Relaxed point defects in Mg3Ta2O8 (C2/c)

Each is one defect in a periodic cell, named by the atoms that it adds and removes. Nearby atoms may have rearranged, and its site needn't be the most stable one. Unless it was free, the lattice is the bulk crystal's, which may come from another functional.

Ta in place of one O atom (Mg24O63Ta17, charge +7), loosely relaxed in r2SCAN:
104
Lattice="-4.7634 0 -8.6043 8.8938 -8.4046 0.0708 -8.8938 -8.4046 -0.0708" pbc="T T T"
Mg -7.798 -8.521 -8.603
O -4.44 -2.984 -8.085
O -0.087 -7.217 -7.883
O -4.792 -7.473 -7.764
O -9.163 -7.201 -7.828
O -4.822 -15.903 -7.684
O -0.54 -11.86 -7.74
O -9.273 -11.674 -7.718
Ta -4.529 -9.382 -7.703
Ta -8.825 -5.356 -7.71
O -7.028 -13.553 -7.456
O -2.67 -9.418 -7.491
O -6.998 -5.223 -7.497
Ta -4.495 -1.16 -7.51
O -4.722 -11.42 -7.421
O 2.277 -9.653 -7.391
O -11.513 -9.382 -7.371
Ta -0.014 -5.399 -7.432
O -2.183 -5.316 -7.399
O -6.625 -9.459 -7.314
Mg -1.364 -10.572 -6.567
Mg -5.72 -6.341 -6.471
Mg 3.071 -6.355 -6.377
Mg -1.381 -2.166 -6.374
O -0.67 -13.687 -5.75
O -4.332 -13.567 -5.665
O -0.021 -9.472 -5.706
O -4.648 -9.594 -5.561
O -0.424 -5.452 -5.552
O -4.468 -5.187 -5.56
Ta -4.54 -11.578 -5.524
Ta 1.855 -9.686 -5.473
O 3.994 -9.688 -5.513
O -8.876 -9.51 -5.519
Ta -2.581 -5.376 -5.501
Ta -7.035 -9.541 -5.421
O -2.531 -11.68 -5.296
O -6.673 -7.587 -5.277
O 2.146 -7.622 -5.234
O -2.527 -7.247 -5.188
O -2.304 -3.363 -5.171
Ta -2.493 -14.002 -5.114
O 1.868 -11.553 -5.11
O -6.424 -11.456 -5.107
O -2.517 -15.816 -4.997
Mg -0.887 -8.125 -4.606
Mg -5.391 -3.894 -4.426
Mg 0.65 -12.898 -4.339
Mg -3.692 -8.483 -4.259
Mg -9.834 -8.32 -4.243
Mg 5.044 -8.853 -4.094
O -2.143 -9.489 -3.602
Mg -0.035 -5.185 -3.611
O 1.914 -9.317 -3.468
O 1.934 -5.502 -3.486
O -6.699 -5.346 -3.488
O -4.295 -11.539 -3.372
O -6.876 -9.313 -3.436
O -2.205 -5.149 -3.442
O -2.193 -1.188 -3.433
O -2.411 -13.531 -3.342
Mg -6.185 -12.247 -3.294
Ta -6.594 -7.285 -3.257
Ta 2.292 -7.349 -3.258
O -0.329 -11.65 -3.182
Ta -2.158 -11.289 -3.225
Ta -2.12 -3.056 -3.207
O -4.715 -7.354 -3.092
O 4.169 -7.394 -3.057
O -8.693 -7.25 -3.103
O 0.014 -7.221 -3.133
O -4.252 -3.029 -3.116
O -0.221 -3.243 -3.001
Mg 1.01 -10.478 -2.243
Mg -3.383 -6.175 -2.234
Mg 5.408 -6.283 -1.996
Mg 0.954 -1.995 -2.034
O 2.396 -11.537 -1.386
O 2.487 -3.172 -1.42
Mg 2.06 -13.443 -1.339
O -2.492 -11.416 -1.321
O 1.853 -7.427 -1.316
O -6.846 -7.09 -1.3
O -2.579 -3.236 -1.27
O -2.111 -7.3 -1.198
O 6.846 -7.302 -1.174
Ta -0.222 -7.16 -1.215
Ta 4.261 -11.318 -1.116
Ta -0.192 -15.541 -1.048
Ta -4.51 -11.375 -0.98
O -0.033 -9.375 -0.968
O -0.053 -5.312 -0.961
O -4.605 -5.147 -0.999
O 4.537 -4.988 -0.861
O 0.204 -0.705 -0.891
O 0.125 -13.662 -0.846
O -4.518 -9.5 -0.807
O 4.367 -9.504 -0.724
Mg 1.537 -4.414 -0.15
Mg -1.197 -12.436 -0.075
Mg -5.858 -8.232 -0.051
Mg 5.947 -8.596 0.017
Mg 3.093 -8.117 0.014
Mg -1.268 -3.911 -0.042

Ta in place of one O atom (Mg24O63Ta17, charge -1), loosely relaxed in r2SCAN:
104
Lattice="-4.7634 0 -8.6043 8.8938 -8.4046 0.0708 -8.8938 -8.4046 -0.0708" pbc="T T T"
Mg -6.154 -12.502 -8.581
Mg -7.718 -8.5 -8.464
Mg -1.77 -8.21 -8.451
O -4.451 -2.99 -8.226
O -9.283 -7.254 -8.047
O -4.655 -11.486 -7.815
O -11.442 -9.363 -7.805
O -9.317 -11.819 -7.696
O -0.383 -11.774 -7.673
O -4.89 -7.581 -7.668
O -0.218 -7.286 -7.733
Ta -8.992 -5.379 -7.583
Ta -4.632 -1.063 -7.613
Ta -3.018 -15.705 -7.451
O -7.089 -5.276 -7.482
O -2.291 -13.664 -7.443
Ta -4.606 -9.637 -7.422
Ta -0.086 -5.438 -7.393
O -7.103 -13.645 -7.28
O 2.228 -9.381 -7.291
O -2.248 -5.41 -7.307
O -6.696 -9.563 -7.231
O -2.717 -9.421 -7.241
Mg -10.246 -10.468 -6.611
Mg -5.644 -14.771 -6.438
Mg -1.314 -10.566 -6.447
Mg -5.761 -6.334 -6.444
O -0.447 -13.807 -5.612
O -8.914 -9.356 -5.583
O -0.039 -9.354 -5.566
O -4.488 -5.086 -5.623
Ta -2.738 -13.747 -5.45
O 3.921 -9.962 -5.496
O -4.935 -9.626 -5.452
O -0.491 -5.444 -5.458
O -4.596 -13.455 -5.353
Ta -2.62 -5.35 -5.372
O -2.462 -15.729 -5.297
Ta -7.048 -9.635 -5.264
Ta 1.847 -9.621 -5.347
O -2.259 -11.756 -5.247
O -2.242 -3.303 -5.23
O 1.739 -11.498 -5.098
O 2.273 -7.58 -5.134
O -6.635 -7.533 -5.144
O -7.092 -11.484 -4.941
O -2.689 -7.198 -4.863
Mg -5.39 -3.689 -4.558
Mg 5.004 -8.598 -4.51
Mg -9.874 -8.134 -4.36
Mg -1.034 -8.169 -4.348
Mg 0.604 -12.901 -4.215
Mg -5.562 -12.363 -4.125
Mg -3.887 -8.672 -4.105
Mg 0.537 -4.466 -4.122
O -2.239 -9.574 -3.567
O -6.569 -5.265 -3.621
O -2.329 -1.058 -3.638
O -2.445 -13.531 -3.462
O 1.97 -9.302 -3.373
O 2.106 -5.392 -3.405
O -2.516 -4.971 -3.396
Ta -2.151 -11.456 -3.269
O -7.002 -9.251 -3.302
Ta 2.315 -7.261 -3.156
Ta -6.771 -7.093 -3.228
Ta -2.224 -2.911 -3.234
O -0.271 -11.547 -3.108
O -4.255 -11.441 -3.066
O 4.212 -7.401 -3.065
O -8.72 -7.118 -3.141
O -4.326 -2.974 -3.077
O 0.123 -7.329 -3.02
O -0.355 -3.161 -2.965
O -4.845 -7.562 -2.742
Mg -3.348 -14.664 -2.164
Mg -3.437 -6.231 -2.205
Mg 0.987 -10.426 -2.123
Mg 0.919 -2.081 -1.898
O -2.451 -11.646 -1.319
O 2.495 -3.194 -1.342
O -2.531 -2.993 -1.27
O 2.35 -11.523 -1.231
O -2.101 -7.35 -1.227
O 1.95 -7.345 -1.219
O -6.97 -7.188 -1.153
O -0.151 -13.552 -1.066
Ta -4.511 -11.532 -1.1
Ta 4.24 -11.393 -1.068
Ta -0.202 -7.269 -1.083
O 6.799 -7.208 -0.959
O -4.361 -5.013 -0.981
O -0.183 -0.757 -0.989
Ta -0.152 -15.495 -0.884
Mg -5.486 -8.384 -0.884
O 0.055 -9.303 -0.826
O -0.047 -5.41 -0.756
O 4.555 -5.142 -0.814
O -4.179 -9.708 -0.734
O 4.283 -9.542 -0.618
Mg 1.347 -12.777 -0.134
Mg 1.538 -4.439 -0.101
Mg -1.305 -3.994 -0.09
Mg 5.845 -8.562 0.012

Ta in place of one O atom (Mg24O63Ta17, charge -3), loosely relaxed in r2SCAN:
104
Lattice="-4.7634 0 -8.6043 8.8938 -8.4046 0.0708 -8.8938 -8.4046 -0.0708" pbc="T T T"
Mg -6.156 -12.499 -8.578
Mg -7.739 -8.484 -8.462
Mg -1.713 -8.223 -8.516
O -4.488 -2.927 -8.27
O -9.295 -7.242 -8.019
O -4.657 -11.471 -7.826
O -11.409 -9.325 -7.761
O -0.176 -7.3 -7.752
O -9.325 -11.824 -7.681
O -0.322 -11.728 -7.682
O -4.866 -7.569 -7.657
Ta -4.679 -0.904 -7.651
Ta -9 -5.354 -7.564
O -2.227 -13.566 -7.461
O -7.082 -5.257 -7.455
Ta -2.894 -15.646 -7.398
Ta -4.59 -9.625 -7.423
Ta -0.077 -5.454 -7.41
O -7.103 -13.649 -7.283
O 2.126 -9.647 -7.308
O -2.692 -9.418 -7.304
O -2.247 -5.433 -7.325
O -6.699 -9.523 -7.219
Mg -10.264 -10.45 -6.591
Mg -5.579 -14.834 -6.501
Mg -1.311 -10.567 -6.459
Mg -5.768 -6.337 -6.436
O -0.44 -13.749 -5.602
O -4.487 -5.08 -5.642
Ta -2.775 -13.737 -5.48
O 3.876 -9.934 -5.462
O -4.907 -9.631 -5.464
O -8.914 -9.358 -5.527
O -0.076 -9.365 -5.538
O -0.495 -5.467 -5.474
Ta 1.832 -9.671 -5.386
Ta -2.623 -5.386 -5.389
O -4.633 -13.444 -5.345
O -2.286 -11.712 -5.252
O -2.241 -3.347 -5.252
O -2.388 -15.711 -5.226
Ta -7.041 -9.595 -5.245
O 2.218 -7.601 -5.189
O -6.593 -7.536 -5.119
O 1.708 -11.532 -5.029
O -7.074 -11.459 -4.933
O -2.705 -7.232 -4.891
Mg 5.013 -8.561 -4.585
Mg -5.391 -3.673 -4.575
Mg -1.056 -8.197 -4.323
Mg -9.9 -8.167 -4.238
Mg 0.542 -4.457 -4.177
Mg 0.596 -12.945 -4.147
Mg -5.574 -12.371 -4.098
Mg -3.915 -8.693 -4.067
O -2.373 -1.12 -3.687
O -6.536 -5.261 -3.597
O -2.5 -13.482 -3.461
O -2.261 -9.565 -3.522
O 1.916 -9.296 -3.365
O 2.07 -5.403 -3.434
O -2.524 -5.015 -3.412
Ta -2.168 -11.467 -3.281
O -6.946 -9.257 -3.279
Ta -2.236 -2.952 -3.25
Ta 2.275 -7.288 -3.215
O -8.689 -7.092 -3.18
Ta -6.773 -7.077 -3.171
O -0.29 -11.559 -3.079
O -4.279 -11.402 -3.051
O 4.168 -7.393 -3.135
O -4.328 -3.02 -3.078
O 0.079 -7.299 -3.016
O -0.355 -3.175 -3.006
O -4.825 -7.578 -2.7
Mg -3.377 -14.685 -2.227
Mg -3.445 -6.236 -2.174
Mg 0.973 -10.428 -2.111
Mg 0.95 -2.162 -1.905
O -2.465 -11.629 -1.303
O 2.508 -3.249 -1.334
O -2.516 -3.009 -1.299
O 2.351 -11.51 -1.205
O 1.946 -7.361 -1.248
O -2.097 -7.332 -1.193
O 6.776 -7.32 -1.228
Ta -4.498 -11.536 -1.084
Ta 4.249 -11.376 -1.064
Ta -0.188 -7.243 -1.072
O -6.936 -7.085 -1.124
O 0.051 -0.723 -1.073
O -0.203 -13.574 -1.034
O -4.344 -4.999 -0.969
Mg -5.556 -8.428 -0.854
Ta -0.171 -15.557 -0.778
O 0.03 -9.291 -0.826
O 4.58 -5.151 -0.82
O -4.2 -9.707 -0.705
O 4.356 -9.521 -0.666
O -0.058 -5.392 -0.711
Mg 1.325 -12.826 -0.155
Mg 5.972 -8.526 0.009
Mg 1.494 -4.378 -0.031
Mg -1.331 -3.924 -0.021

Ta in place of one O atom (Mg24O63Ta17, charge +2, atomic moments summing to 0.8 μB), loosely relaxed in r2SCAN:
104
Lattice="-4.7634 0 -8.6043 8.8938 -8.4046 0.0708 -8.8938 -8.4046 -0.0708" pbc="T T T"
Mg -3.579 -12.735 -8.541
Mg -7.681 -8.508 -8.494
Mg -1.77 -8.238 -8.538
O -4.624 -14.416 -8.397
O -9.216 -7.246 -8.054
O -4.534 -3.092 -7.979
Mg -6.821 -11.728 -7.835
O -4.813 -11.439 -7.802
O -0.183 -7.336 -7.834
O -9.078 -11.761 -7.697
O -0.402 -11.791 -7.696
O -5.021 -7.599 -7.699
O -11.553 -9.312 -7.564
Ta -8.97 -5.369 -7.602
Ta -3.056 -15.71 -7.529
Ta -4.571 -9.582 -7.469
O -7.091 -5.246 -7.45
Ta -4.665 -1.216 -7.524
O -2.276 -13.719 -7.408
Ta -0.129 -5.506 -7.432
O -7.173 -13.618 -7.262
O -6.739 -9.717 -7.317
O -2.697 -9.43 -7.27
O 2.27 -9.285 -7.3
O -2.22 -5.34 -7.305
Mg -5.684 -14.719 -6.587
Mg -10.204 -10.511 -6.614
Mg -1.301 -10.562 -6.459
Mg -5.756 -6.299 -6.447
O -0.431 -13.828 -5.597
O -8.894 -9.364 -5.624
O -0.062 -9.311 -5.567
O -4.473 -5.096 -5.6
O -4.474 -13.506 -5.503
O 3.956 -9.916 -5.469
O -4.946 -9.541 -5.504
O -0.502 -5.495 -5.482
O -2.504 -15.706 -5.421
Ta -2.602 -13.681 -5.368
Ta -7.037 -9.634 -5.3
Ta 1.8 -9.506 -5.331
Ta -2.598 -5.337 -5.348
O -2.17 -11.744 -5.172
O 1.805 -11.4 -5.158
O -6.711 -7.517 -5.207
O 2.334 -7.531 -5.155
O -2.268 -3.284 -5.244
O -7.022 -11.513 -5.111
O -2.698 -7.186 -4.816
Mg -5.225 -3.469 -4.78
Mg -9.886 -8.11 -4.502
Mg 0.67 -12.77 -4.356
Mg 5.008 -8.549 -4.448
Mg -5.468 -12.391 -4.281
Mg -1.044 -8.135 -4.32
Mg 0.566 -4.479 -4.211
Mg -3.852 -8.693 -4.118
O -2.3 -1.018 -3.658
O -6.68 -5.281 -3.633
O -2.201 -9.597 -3.503
O -2.417 -13.548 -3.411
O -6.956 -9.283 -3.375
O 1.955 -9.251 -3.382
O 2.166 -5.322 -3.449
O -2.443 -4.925 -3.402
Ta -6.753 -7.082 -3.315
Ta 2.321 -7.182 -3.158
Ta -2.195 -2.873 -3.231
O -4.248 -11.498 -3.06
Ta -2.1 -11.45 -3.121
O 0.147 -7.259 -3.056
O -8.768 -7.228 -3.116
O -0.317 -3.146 -3.062
O -4.333 -2.989 -3.102
O -0.222 -11.665 -3.002
O 4.211 -7.367 -3.043
O -4.854 -7.489 -2.837
Mg -3.38 -6.202 -2.297
Mg -3.397 -14.639 -2.115
Mg 1.042 -10.447 -2.124
Mg 1.004 -2.109 -2.074
O -2.108 -7.38 -1.312
O -2.534 -2.938 -1.285
O 2.278 -11.651 -1.176
O -2.438 -11.629 -1.223
O -7.002 -7.281 -1.234
O 1.943 -7.253 -1.227
O 2.43 -3.142 -1.2
Ta -0.208 -15.873 -1.072
Ta -4.567 -11.511 -1.123
Ta 4.171 -11.462 -1.125
O 6.796 -7.331 -1.08
Ta -0.217 -7.246 -1.135
Mg -5.325 -8.166 -0.995
O -4.306 -5.045 -1.002
O -0.188 -0.996 -0.985
O 0.134 -9.264 -0.864
O -4.244 -9.672 -0.771
O -0.102 -5.393 -0.772
O 4.465 -5.115 -0.822
O 4.208 -9.608 -0.687
Mg 5.808 -8.696 -0.083
Mg 1.479 -4.481 -0.079
Mg -1.372 -4.012 -0.105

Ta in place of one O atom (Mg24O63Ta17, charge +4, atomic moments summing to 0.7 μB), loosely relaxed in r2SCAN:
104
Lattice="-4.7634 0 -8.6043 8.8938 -8.4046 0.0708 -8.8938 -8.4046 -0.0708" pbc="T T T"
Mg -3.616 -12.687 -8.477
Mg -7.932 -8.444 -8.479
O -4.5 -14.502 -8.345
O -4.497 -3.128 -8.024
O -9.43 -7.209 -7.881
Mg -6.86 -11.678 -7.781
O -4.873 -11.404 -7.771
O -0.171 -7.365 -7.81
Ta -11.655 -7.304 -7.754
O -9.021 -11.778 -7.669
O -0.414 -11.727 -7.682
O -4.958 -7.564 -7.731
Ta -9.006 -5.337 -7.583
Ta -4.568 -9.548 -7.503
O -11.494 -9.303 -7.468
O -7.124 -5.282 -7.484
O -2.295 -13.692 -7.386
Ta -0.105 -5.537 -7.398
Ta -4.535 -1.331 -7.44
O -7.149 -13.618 -7.267
O -6.806 -9.597 -7.315
O -2.692 -9.432 -7.31
O 2.379 -9.287 -7.308
O -2.191 -5.284 -7.341
Mg -5.658 -14.668 -6.561
Mg -10.144 -10.536 -6.588
Mg -5.785 -6.326 -6.508
Mg -1.303 -10.51 -6.418
O -2.418 -15.581 -5.581
O -0.427 -13.676 -5.577
O 0.01 -9.295 -5.562
O -4.52 -5.125 -5.649
O -4.406 -13.523 -5.519
O 4.051 -9.802 -5.466
O -4.966 -9.48 -5.541
O -8.923 -9.371 -5.51
O -0.5 -5.552 -5.466
Ta 1.881 -9.445 -5.371
Ta -2.645 -5.319 -5.419
Ta -2.538 -13.657 -5.254
Ta -7.047 -9.592 -5.326
O -6.985 -11.478 -5.188
O 1.862 -11.342 -5.155
O -6.783 -7.466 -5.21
O 2.307 -7.467 -5.162
O -2.229 -3.309 -5.246
O -2.193 -11.684 -5.132
O -2.647 -7.18 -5.003
Mg -5.375 -3.734 -4.58
Mg 0.644 -12.626 -4.358
Mg -10.071 -8.171 -4.446
Mg -0.967 -8.001 -4.441
Mg -5.398 -12.326 -4.345
Mg -3.787 -8.593 -4.289
Mg 0.636 -4.465 -4.323
O -6.676 -5.16 -3.636
O -2.189 -9.479 -3.517
Mg 4.505 -9.257 -3.54
O 2.226 -5.246 -3.472
O -2.38 -1.092 -3.52
O -2.375 -13.553 -3.359
O 2.238 -9.252 -3.384
Ta -6.786 -6.973 -3.374
O -2.637 -4.96 -3.431
O -6.877 -9.305 -3.317
Ta -2.18 -2.973 -3.231
O -4.219 -11.465 -3.051
Ta -2.101 -11.306 -3.117
O 0.203 -7.331 -3.054
O -8.761 -7.249 -3.083
Ta 2.326 -7.097 -3.138
O -0.314 -3.24 -3.113
O -4.409 -2.869 -3.109
O -0.225 -11.54 -3.009
O -4.888 -7.491 -3.003
O 4.191 -7.375 -2.928
Mg 1.108 -10.37 -2.166
Mg -3.487 -6.241 -2.228
Mg -3.36 -14.67 -2.081
Mg 0.946 -2.202 -2.126
Mg -5.664 -8.879 -1.749
O -6.892 -7.387 -1.267
O -2.172 -7.37 -1.25
O -2.557 -3.046 -1.301
O -2.437 -11.551 -1.211
O 1.933 -7.145 -1.213
O 2.463 -3.085 -1.228
Ta -4.514 -11.574 -1.095
O 2.262 -11.617 -1.143
Ta 4.151 -11.459 -1.073
Ta -0.276 -7.252 -1.144
Ta -0.152 -15.932 -1.036
O 6.865 -7.355 -1.041
O -4.4 -5.041 -0.976
O 0.166 -9.245 -0.888
O -0.074 -1.029 -0.945
O 4.257 -9.561 -0.8
O -0.133 -5.389 -0.846
O 4.48 -5.144 -0.803
O -4.353 -9.695 -0.72
Mg 1.527 -4.571 -0.214
Mg -1.369 -4.048 -0.1
Mg 5.84 -8.698 -0.034
Mg 2.994 -8.212 0.019

Ta in place of one O atom (Mg24O63Ta17, charge +6, atomic moments summing to 0.5 μB), loosely relaxed in r2SCAN:
104
Lattice="-4.7634 0 -8.6043 8.8938 -8.4046 0.0708 -8.8938 -8.4046 -0.0708" pbc="T T T"
Mg -10.601 -8.226 -8.622
Mg -6.09 -3.939 -8.605
O -4.483 -3.003 -8.075
O -9.303 -11.687 -7.754
O -4.798 -7.448 -7.752
O -9.106 -7.24 -7.835
O -0.086 -7.231 -7.844
O -4.856 -15.909 -7.695
O -0.454 -11.809 -7.73
Ta -4.517 -9.349 -7.68
Ta -8.929 -5.374 -7.63
O -7.036 -13.545 -7.47
O -2.656 -9.389 -7.489
Ta -0.022 -5.4 -7.453
O -7.071 -5.222 -7.452
Ta -4.522 -1.17 -7.523
O -4.713 -11.387 -7.433
O 2.249 -9.657 -7.381
O -11.532 -9.414 -7.404
O -2.204 -5.341 -7.407
O -6.627 -9.439 -7.316
Mg -1.351 -10.557 -6.579
Mg -5.769 -6.33 -6.472
Mg 3.049 -6.352 -6.385
Mg -1.382 -2.178 -6.387
O -4.365 -13.581 -5.668
O -0.016 -9.49 -5.664
O -0.505 -13.713 -5.596
O -4.674 -9.588 -5.569
O -0.43 -5.407 -5.569
Ta -4.522 -11.616 -5.529
Ta 1.862 -9.691 -5.453
O 3.995 -9.658 -5.522
O -8.871 -9.518 -5.536
Ta -2.581 -5.393 -5.503
O -4.472 -5.216 -5.549
Ta -7.029 -9.529 -5.42
Ta -2.439 -14.029 -5.315
O -2.525 -11.643 -5.335
O -6.669 -7.578 -5.243
O 2.141 -7.619 -5.229
O -2.512 -7.258 -5.161
O -2.323 -3.369 -5.185
O -2.486 -15.836 -5.111
O -6.441 -11.44 -5.13
O 1.903 -11.545 -5.042
Mg -0.911 -8.187 -4.541
Mg -5.382 -3.944 -4.378
Mg -3.702 -8.502 -4.252
Mg -9.816 -8.298 -4.284
Mg 0.682 -12.894 -4.241
Mg 5.073 -8.797 -4.149
O -2.172 -9.538 -3.611
Mg -0.055 -5.193 -3.621
O -2.373 -13.475 -3.494
O 1.916 -5.489 -3.497
O -2.188 -1.173 -3.473
O -4.324 -11.551 -3.371
O -6.876 -9.323 -3.428
O 1.924 -9.296 -3.448
O -6.666 -5.353 -3.422
O -2.214 -5.146 -3.443
Mg -6.231 -12.217 -3.321
Ta 2.303 -7.329 -3.262
Ta -2.138 -11.36 -3.244
Ta -6.582 -7.286 -3.226
Ta -2.128 -3.044 -3.224
O -0.297 -11.616 -3.125
O -4.704 -7.365 -3.064
O 4.184 -7.359 -3.099
O -8.686 -7.264 -3.097
O 0.018 -7.224 -3.126
O -4.24 -3.055 -3.102
O -0.224 -3.246 -3.031
Mg -3.434 -14.603 -2.19
Mg 1.044 -10.46 -2.201
Mg -3.394 -6.151 -2.198
Mg 0.928 -1.993 -2.04
O 2.459 -3.183 -1.426
O -2.501 -11.456 -1.339
O 2.413 -11.541 -1.349
O 1.868 -7.398 -1.322
O -6.866 -7.137 -1.274
O -2.557 -3.223 -1.287
Mg 2.1 -13.466 -1.203
O -2.101 -7.311 -1.225
O 6.83 -7.259 -1.205
Ta -0.217 -7.168 -1.203
Ta -0.204 -15.543 -1.059
Ta 4.282 -11.317 -1.09
Ta -4.526 -11.39 -1.021
O -4.639 -5.142 -0.966
O -0.019 -9.353 -0.949
O -0.08 -5.315 -0.949
O 4.538 -5.011 -0.885
O 0.13 -0.726 -0.899
O 0.124 -13.668 -0.846
O -4.519 -9.52 -0.819
O 4.376 -9.488 -0.744
Mg -1.187 -12.423 -0.072
Mg 1.509 -4.417 -0.145
Mg 5.953 -8.571 -0.001
Mg -3.02 -8.536 -0.03
Mg 3.106 -8.102 0.001

Ta in place of one O atom (Mg24O63Ta17, charge -2, atomic moments summing to 0.7 μB), loosely relaxed in r2SCAN:
104
Lattice="-4.7634 0 -8.6043 8.8938 -8.4046 0.0708 -8.8938 -8.4046 -0.0708" pbc="T T T"
Mg -6.162 -12.504 -8.573
Mg -7.736 -8.486 -8.451
Mg -1.761 -8.221 -8.48
O -4.466 -2.954 -8.267
O -9.298 -7.242 -8.032
O -4.664 -11.477 -7.818
O -11.422 -9.342 -7.754
O -9.31 -11.828 -7.682
O -0.35 -11.742 -7.686
O -4.887 -7.574 -7.663
O -0.214 -7.303 -7.74
Ta -9 -5.357 -7.577
Ta -4.648 -0.974 -7.647
O -2.256 -13.604 -7.463
O -7.088 -5.264 -7.473
Ta -2.957 -15.665 -7.414
Ta -4.607 -9.629 -7.421
Ta -0.08 -5.457 -7.403
O -7.1 -13.663 -7.277
O 2.175 -9.495 -7.309
O -2.712 -9.423 -7.267
O -2.245 -5.422 -7.315
O -6.701 -9.545 -7.222
Mg -10.249 -10.467 -6.598
Mg -1.317 -10.569 -6.454
Mg -5.596 -14.784 -6.445
Mg -5.77 -6.333 -6.435
O -0.441 -13.774 -5.613
O -8.91 -9.369 -5.554
O -0.059 -9.355 -5.559
O -4.484 -5.078 -5.642
Ta -2.756 -13.754 -5.471
O 3.903 -9.952 -5.488
O -4.923 -9.625 -5.455
O -0.493 -5.462 -5.466
Ta 1.837 -9.629 -5.378
Ta -2.621 -5.369 -5.379
O -2.409 -15.736 -5.259
O -4.61 -13.436 -5.331
O -2.27 -11.738 -5.252
Ta -7.04 -9.621 -5.247
O 2.251 -7.584 -5.161
O -2.24 -3.327 -5.236
O 1.729 -11.502 -5.084
O -6.626 -7.535 -5.131
O -7.078 -11.478 -4.931
O -2.704 -7.215 -4.872
Mg -5.366 -3.636 -4.613
Mg 5.018 -8.585 -4.547
Mg -9.873 -8.164 -4.302
Mg -1.049 -8.184 -4.337
Mg 0.613 -12.904 -4.204
Mg 0.542 -4.469 -4.152
Mg -5.568 -12.367 -4.089
Mg -3.9 -8.692 -4.078
O -6.555 -5.262 -3.626
O -2.344 -1.09 -3.646
O -2.47 -13.512 -3.458
O -2.245 -9.576 -3.549
O 1.943 -9.298 -3.376
O 2.087 -5.404 -3.415
O -2.519 -4.995 -3.402
Ta -2.158 -11.473 -3.283
O -6.974 -9.257 -3.287
Ta 2.3 -7.278 -3.179
Ta -6.776 -7.077 -3.201
Ta -2.223 -2.934 -3.235
O -0.277 -11.557 -3.097
O -4.261 -11.411 -3.054
O 4.195 -7.401 -3.097
O -8.71 -7.114 -3.145
O -4.325 -2.997 -3.086
O 0.098 -7.319 -3.018
O -0.35 -3.178 -2.983
O -4.841 -7.572 -2.723
Mg -3.354 -14.68 -2.192
Mg -3.446 -6.236 -2.194
Mg 0.975 -10.423 -2.125
Mg 0.942 -2.138 -1.892
O -2.455 -11.639 -1.31
O 2.513 -3.233 -1.342
O -2.526 -2.993 -1.283
O 2.343 -11.517 -1.228
O 1.943 -7.351 -1.233
O -2.107 -7.344 -1.209
Ta -4.493 -11.534 -1.086
Ta 4.235 -11.39 -1.08
Ta -0.204 -7.257 -1.079
O 6.781 -7.259 -1.051
O -6.947 -7.114 -1.14
O -0.177 -13.566 -1.034
O -4.354 -5.004 -0.983
O -0.054 -0.74 -1.045
Mg -5.524 -8.399 -0.867
Ta -0.157 -15.526 -0.83
O 0.045 -9.296 -0.826
O 4.574 -5.151 -0.814
O -4.196 -9.705 -0.706
O 4.293 -9.532 -0.659
O -0.054 -5.403 -0.735
Mg 1.332 -12.786 -0.143
Mg 1.518 -4.412 -0.067
Mg -1.314 -3.961 -0.062
Mg 5.866 -8.565 0
